Relaxed surfaces of NiAsO3 (R3)

Miller indices refer to the conventional cell with roughly a = 5.0 Å, c = 13.8 Å. A slab's termination, or an adsorbate's site, needn't be the most stable one. Unless it was free, the lattice is the bulk crystal's, which may come from another functional.

A (0001) slab (16 As, 16 Ni and 48 O atoms, net moment 1.7 μB), relaxed in r2SCAN+U with the first 40 atoms held:
80
Lattice="5.1614 0 0 0 8.9398 0 0 0 31.4788" pbc="T T F"
As 0 2.98 11.474
As 2.581 7.45 11.474
O 4.542 1.507 12.402
O 1.585 3.18 12.402
O 4.196 4.253 12.402
O 1.961 5.977 12.402
O 4.166 7.65 12.402
O 1.615 8.723 12.402
Ni 2.581 1.49 13.247
Ni 0 5.96 13.247
Ni 0 0 13.872
Ni 2.581 4.47 13.872
O 3.43 0.342 14.769
O 1.161 1.329 14.769
O 3.151 2.8 14.769
O 0.849 4.811 14.769
O 3.742 5.799 14.769
O 0.57 7.27 14.769
As 0 2.98 15.52
As 2.581 7.45 15.52
As 2.581 1.49 15.959
As 0 5.96 15.959
O 1.961 0.017 16.886
O 4.166 1.69 16.886
O 1.615 2.763 16.886
O 4.542 4.487 16.886
O 1.585 6.16 16.886
O 4.196 7.233 16.886
Ni 0 0 17.731
Ni 2.581 4.47 17.731
Ni 0 2.98 18.356
Ni 2.581 7.45 18.356
O 0.57 1.31 19.253
O 3.43 3.321 19.253
O 1.161 4.309 19.253
O 3.151 5.78 19.253
O 0.849 7.791 19.253
O 3.742 8.779 19.253
As 2.581 1.49 20.004
As 0 5.96 20.004
As 2.579 4.566 7.074
As 5.1 0.059 7.213
O 1.798 3.179 7.879
O 4.16 4.599 7.911
O 1.73 5.904 7.882
O 4.212 1.379 8.035
O 4.408 7.57 8.026
O 1.481 0.159 8.114
Ni 5.123 3.04 8.554
Ni 2.536 7.518 8.618
Ni 2.472 1.661 8.952
Ni 0.044 5.962 8.95
O 0.685 2.032 10.176
O 3.498 3.187 10.342
O 3.208 8.574 10.263
O 0.907 4.503 10.417
O 3.324 5.962 10.398
O 1.035 7.26 10.373
As 0.01 8.777 10.897
As 2.547 4.514 11.087
As 0 0 20.471
As 2.581 4.47 20.472
O 1.644 0.264 21.266
O 4.111 1.291 21.266
O 1.988 2.914 21.266
O 4.224 4.734 21.266
O 1.53 5.761 21.266
O 4.568 7.384 21.266
Ni 0 2.979 22.678
Ni 2.581 7.449 22.678
Ni 2.581 1.49 22.907
Ni 0 5.959 22.907
O 0.747 1.412 23.624
O 3.431 3.116 23.624
O 0.984 4.41 23.624
O 3.328 5.882 23.624
O 0.85 7.586 23.624
O 3.565 8.88 23.624
As 0 0 24.428
As 2.581 4.469 24.428
